Relaxed point defects in NiAu3Pb4Sc4 (I-42m)

Each is one defect in a periodic cell, named by the atoms that it adds and removes. Nearby atoms may have rearranged, and its site needn't be the most stable one. Unless it was free, the lattice is the bulk crystal's, which may come from another functional.

One Pb vacancy (Au15Ni5Pb19Sc20), relaxed in r2SCAN:
59
Lattice="9.7417 3.2472 -6.4821 -3.2472 9.7417 -6.4821 -3.2472 9.7417 6.4821" pbc="T T T"
Au 6.521 9.769 -9.724
Au 3.246 12.987 -9.719
Sc 4.857 11.336 -8.065
Sc 1.633 14.63 -8.055
Sc 4.868 17.817 -8.067
Pb 4.814 8.203 -8.014
Pb 1.709 11.276 -8
Pb 4.798 14.686 -8.024
Au 6.514 6.486 -6.462
Ni 3.237 9.726 -6.456
Ni 3.259 16.236 -6.479
Ni 3.246 22.682 -6.479
Au 0.006 12.967 -6.416
Au -1.757 11.257 -4.991
Pb 4.795 4.792 -4.929
Sc 8.249 4.806 -4.881
Sc 4.813 8.134 -4.889
Pb 4.785 11.28 -4.942
Sc -1.631 14.649 -4.87
Sc 4.864 14.628 -4.871
Pb 1.722 14.702 -4.912
Sc 1.655 17.846 -4.886
Pb 4.797 17.78 -4.918
Pb 1.696 21.164 -4.934
Sc -1.609 8.335 -4.843
Pb 1.601 8.277 -4.845
Sc 1.584 11.291 -4.823
Au 3.232 6.501 -3.235
Au 6.5 9.724 -3.247
Au -3.186 12.966 -3.234
Au 3.246 12.967 -3.233
Au 0.013 16.246 -3.217
Sc 1.522 8.182 -1.677
Sc -1.55 11.327 -1.67
Sc -1.585 4.94 -1.575
Pb -1.477 8.149 -1.644
Pb 1.459 11.36 -1.64
Sc 4.898 11.38 -1.594
Sc 1.611 14.556 -1.574
Sc -1.584 17.887 -1.551
Sc 1.596 1.556 -1.488
Pb 1.549 4.961 -1.509
Pb 4.953 8.029 -1.542
Pb -1.523 14.529 -1.515
Pb 4.952 14.524 -1.533
Pb -4.943 17.914 -1.541
Ni -0.016 6.528 -0.016
Au -3.236 9.738 -0.004
Au 3.232 9.742 -0.026
Ni 0.012 12.969 -0.004
Au -3.252 16.248 0.039
Pb -1.515 4.939 1.546
Pb 1.552 8.04 1.537
Pb -1.542 11.446 1.544
Sc -1.586 8.081 1.563
Sc 1.59 11.395 1.566
Sc -1.6 14.585 1.614
Au 0.003 9.741 3.252
Au -3.23 12.981 3.276
